Relaxed structures from a DFT study of these cases:
- the etch reaction Rh(s) + 3 HCOOH(g) → Rh(HCOO)3(g) + 1.5 H2(g) of bulk Rh (Fm-3m)
- the added Rh atom (originally bonded to 3 Rh) carrying 2 HCOO on Rh(111) with an adatom
- the added Rh atom (originally bonded to 3 Rh) carrying 3 HCOO on Rh(111) with an adatom
- the reaction Rh(HCOO)2* + HCOOH(g) → Rh(HCOO)3* + 0.5 H2(g) at the added Rh atom (originally bonded to 3 Rh) on Rh(111) with an adatom
- the reaction Rh(HCOO)3* → Rh(HCOO)3(g) at the added Rh atom (originally bonded to 3 Rh) on Rh(111) with an adatom
- the reaction Rh* + 3 HCOOH(g) → Rh(HCOO)3(g) + 1.5 H2(g) at the added Rh atom (originally bonded to 3 Rh) on Rh(111) with an adatom

They can include metastable forms and reference structures, such as a clean host or a free molecule. Learned potentials proposed many of the starting structures, and made any amorphous part.

A slab (3 C, 3 H, 6 O and 76 Rh atoms, net moment 0.8 μB), relaxed in r2SCAN+rVV10 with the first 25 atoms held:
88
Lattice="13.3927 0 0 6.6964 11.5985 0 0 0 25" pbc="T T F"
Rh 1.339 0.773 6
Rh 4.018 0.773 6
Rh 6.696 0.773 6
Rh 9.375 0.773 6
Rh 12.053 0.773 6
Rh 2.678 3.093 6
Rh 5.357 3.093 6
Rh 8.036 3.093 6
Rh 10.714 3.093 6
Rh 13.393 3.093 6
Rh 4.018 5.413 6
Rh 6.696 5.413 6
Rh 9.375 5.413 6
Rh 12.053 5.413 6
Rh 14.732 5.413 6
Rh 5.357 7.732 6
Rh 8.036 7.732 6
Rh 10.714 7.732 6
Rh 13.393 7.732 6
Rh 16.071 7.732 6
Rh 6.696 10.052 6
Rh 9.375 10.052 6
Rh 12.053 10.052 6
Rh 14.732 10.052 6
Rh 17.411 10.052 6
Rh 5.353 1.546 8.131
Rh 8.026 1.535 8.144
Rh 13.375 1.56 8.144
Rh 4.021 3.85 8.146
Rh 6.708 3.868 8.135
Rh 9.367 3.874 8.131
Rh 14.732 3.869 8.127
Rh 5.36 6.183 8.12
Rh 8.039 6.176 8.12
Rh 13.391 6.188 8.133
Rh 16.069 6.185 8.131
Rh 6.697 8.499 8.124
Rh 9.378 8.491 8.125
Rh 12.053 8.498 8.131
Rh 14.727 8.506 8.13
Rh 17.407 8.508 8.128
Rh 8.035 10.829 8.115
Rh 10.717 10.817 8.118
Rh 16.055 10.838 8.144
Rh 18.743 10.832 8.119
Rh 2.695 1.556 8.155
Rh 10.714 1.562 8.15
Rh 12.041 3.866 8.152
Rh 10.713 6.157 8.173
Rh 13.409 10.829 8.155
Rh 6.667 2.316 10.236
Rh 9.341 2.304 10.235
Rh 5.34 4.687 10.241
Rh 6.706 11.582 10.248
Rh 12.026 11.555 10.246
Rh 17.427 11.581 10.25
Rh 1.345 2.318 10.251
Rh 4.016 2.308 10.342
Rh 12.064 2.316 10.324
Rh 10.704 4.639 10.331
Rh 13.419 4.648 10.256
Rh 16.066 4.649 10.259
Rh 8.009 4.661 10.34
Rh 6.701 6.961 10.257
Rh 9.364 6.961 10.265
Rh 12.057 6.959 10.27
Rh 14.733 6.962 10.264
Rh 17.41 6.97 10.253
Rh 5.363 9.279 10.253
Rh 8.031 9.276 10.251
Rh 10.702 9.269 10.26
Rh 13.382 9.26 10.263
Rh 16.086 9.269 10.254
Rh 9.36 11.58 10.253
Rh 14.741 11.597 10.363
O 6.581 2.484 12.321
O 12.004 2.495 12.44
Rh 8.518 3.213 12.437
O 10.411 4.103 12.43
O 4.356 2.386 12.482
O 14.859 11.446 12.475
C 5.482 2.532 12.98
C 11.167 3.21 13.001
C 8.551 0.409 13.529
O 8.855 1.61 13.765
H 5.572 2.699 14.061
H 11.043 3.116 14.086
H 15.332 11.337 14.401

A slab (3 C, 3 H, 6 O and 76 Rh atoms, net moment 1.2 μB), relaxed in r2SCAN+rVV10 with the first 25 atoms held:
88
Lattice="13.3927 0 0 6.6964 11.5985 0 0 0 25" pbc="T T F"
Rh 1.339 0.773 6
Rh 4.018 0.773 6
Rh 6.696 0.773 6
Rh 9.375 0.773 6
Rh 12.053 0.773 6
Rh 2.678 3.093 6
Rh 5.357 3.093 6
Rh 8.036 3.093 6
Rh 10.714 3.093 6
Rh 13.393 3.093 6
Rh 4.018 5.413 6
Rh 6.696 5.413 6
Rh 9.375 5.413 6
Rh 12.053 5.413 6
Rh 14.732 5.413 6
Rh 5.357 7.732 6
Rh 8.036 7.732 6
Rh 10.714 7.732 6
Rh 13.393 7.732 6
Rh 16.071 7.732 6
Rh 6.696 10.052 6
Rh 9.375 10.052 6
Rh 12.053 10.052 6
Rh 14.732 10.052 6
Rh 17.411 10.052 6
Rh 2.679 1.545 8.117
Rh 5.376 1.557 8.149
Rh 10.719 1.56 8.144
Rh 13.374 1.556 8.145
Rh 4.028 3.87 8.135
Rh 6.697 3.875 8.147
Rh 9.389 3.856 8.122
Rh 12.048 3.863 8.135
Rh 14.736 3.861 8.122
Rh 8.047 6.185 8.148
Rh 13.39 6.187 8.123
Rh 16.072 6.184 8.125
Rh 6.692 8.5 8.121
Rh 12.048 8.502 8.125
Rh 14.73 8.509 8.128
Rh 17.412 8.507 8.124
Rh 8.034 10.826 8.12
Rh 10.713 10.826 8.124
Rh 13.394 10.833 8.132
Rh 16.071 10.838 8.128
Rh 18.74 10.833 8.128
Rh 8.033 1.561 8.156
Rh 5.358 6.168 8.152
Rh 10.699 6.176 8.174
Rh 9.374 8.477 8.151
Rh 3.985 2.301 10.249
Rh 8.053 4.645 10.227
Rh 13.424 4.659 10.24
Rh 17.402 6.978 10.249
Rh 1.351 2.315 10.255
Rh 6.675 2.319 10.316
Rh 9.341 2.281 10.322
Rh 12.069 2.316 10.322
Rh 5.333 4.65 10.318
Rh 10.756 4.636 10.284
Rh 16.055 4.638 10.252
Rh 6.68 6.98 10.252
Rh 12.076 6.981 10.256
Rh 14.737 6.969 10.254
Rh 8.026 9.291 10.253
Rh 10.721 9.285 10.255
Rh 13.389 9.282 10.258
Rh 16.069 9.278 10.253
Rh 18.746 9.287 10.257
Rh 6.698 11.588 10.252
Rh 9.368 11.588 10.254
Rh 12.04 11.587 10.261
Rh 14.726 11.578 10.268
Rh 17.398 11.591 10.262
Rh 9.353 6.949 10.371
O 11.993 2.515 12.436
O 6.842 2.793 12.436
Rh 8.727 3.699 12.433
O 10.705 4.383 12.386
O 5.338 4.487 12.427
O 9.223 7.053 12.48
C 11.265 3.362 12.97
C 6.122 3.72 12.998
C 8.817 6.495 13.529
O 8.438 5.313 13.753
H 11.116 3.316 14.057
H 6.216 3.788 14.088
H 8.785 7.155 14.413

A slab (3 C, 3 H, 6 O and 76 Rh atoms, net moment 0.7 μB), relaxed in r2SCAN+rVV10 with the first 25 atoms held:
88
Lattice="13.3927 0 0 6.6964 11.5985 0 0 0 25" pbc="T T F"
Rh 1.339 0.773 6
Rh 4.018 0.773 6
Rh 6.696 0.773 6
Rh 9.375 0.773 6
Rh 12.053 0.773 6
Rh 2.678 3.093 6
Rh 5.357 3.093 6
Rh 8.036 3.093 6
Rh 10.714 3.093 6
Rh 13.393 3.093 6
Rh 4.018 5.413 6
Rh 6.696 5.413 6
Rh 9.375 5.413 6
Rh 12.053 5.413 6
Rh 14.732 5.413 6
Rh 5.357 7.732 6
Rh 8.036 7.732 6
Rh 10.714 7.732 6
Rh 13.393 7.732 6
Rh 16.071 7.732 6
Rh 6.696 10.052 6
Rh 9.375 10.052 6
Rh 12.053 10.052 6
Rh 14.732 10.052 6
Rh 17.411 10.052 6
Rh 10.704 1.549 8.148
Rh 2.672 1.557 8.12
Rh 5.364 1.554 8.124
Rh 8.039 1.552 8.12
Rh 13.373 1.56 8.142
Rh 4.015 3.874 8.128
Rh 6.711 3.872 8.142
Rh 9.368 3.857 8.119
Rh 12.062 3.859 8.148
Rh 8.032 6.18 8.127
Rh 10.721 6.168 8.121
Rh 13.397 6.169 8.142
Rh 16.076 6.187 8.139
Rh 9.377 8.503 8.107
Rh 12.061 8.503 8.12
Rh 14.74 8.507 8.13
Rh 17.413 8.504 8.135
Rh 8.027 10.825 8.115
Rh 10.717 10.828 8.115
Rh 13.406 10.83 8.124
Rh 18.737 10.829 8.142
Rh 14.71 3.88 8.169
Rh 5.369 6.196 8.16
Rh 6.692 8.481 8.169
Rh 16.091 10.839 8.164
Rh 10.714 4.643 10.228
Rh 9.413 6.994 10.219
Rh 12.05 6.987 10.243
Rh 10.72 9.295 10.244
Rh 6.73 11.583 10.245
Rh 9.386 11.596 10.246
Rh 5.355 -0.001 10.25
Rh 8.022 0.009 10.261
Rh 1.363 2.302 10.261
Rh 4.014 2.312 10.255
Rh 6.677 2.307 10.26
Rh 9.331 2.324 10.31
Rh 12.066 2.297 10.29
Rh 2.685 4.635 10.268
Rh 5.333 4.625 10.255
Rh 8.025 4.638 10.269
Rh 14.735 6.975 10.26
Rh 17.401 6.961 10.274
Rh 5.369 9.274 10.265
Rh 8.055 9.288 10.25
Rh 13.39 9.289 10.254
Rh 16.067 9.27 10.265
Rh 17.411 11.586 10.337
Rh 13.367 4.65 10.371
Rh 6.721 6.954 10.357
O 8.399 4.858 12.347
O 10.84 0.213 12.449
O 11.7 2.314 12.389
Rh 10.094 3.648 12.439
O 13.26 4.894 12.479
O 7.117 6.687 12.501
C 11.137 1.295 12.974
C 7.906 5.863 12.983
C 12.527 5.058 13.484
O 11.304 4.81 13.68
H 8.215 5.961 14.032
H 10.986 1.41 14.056
H 13.04 5.497 14.358

A molecule (3 C, 3 H, 6 O and 1 Rh atoms), relaxed in r2SCAN+rVV10:
13
pbc="F F F"
Rh 0 0 0
O 1.9 0.24 -0.748
C 1.42 0.233 -1.919
O 0.167 0.099 -2.046
H 2.067 0.338 -2.795
O -0.429 -1.996 -0.242
C -1.63 -1.758 0.08
O -1.944 -0.563 0.358
H -2.374 -2.559 0.116
O 0.179 0.274 2.03
C 0.211 1.525 1.839
O 0.128 1.947 0.649
H 0.306 2.221 2.678
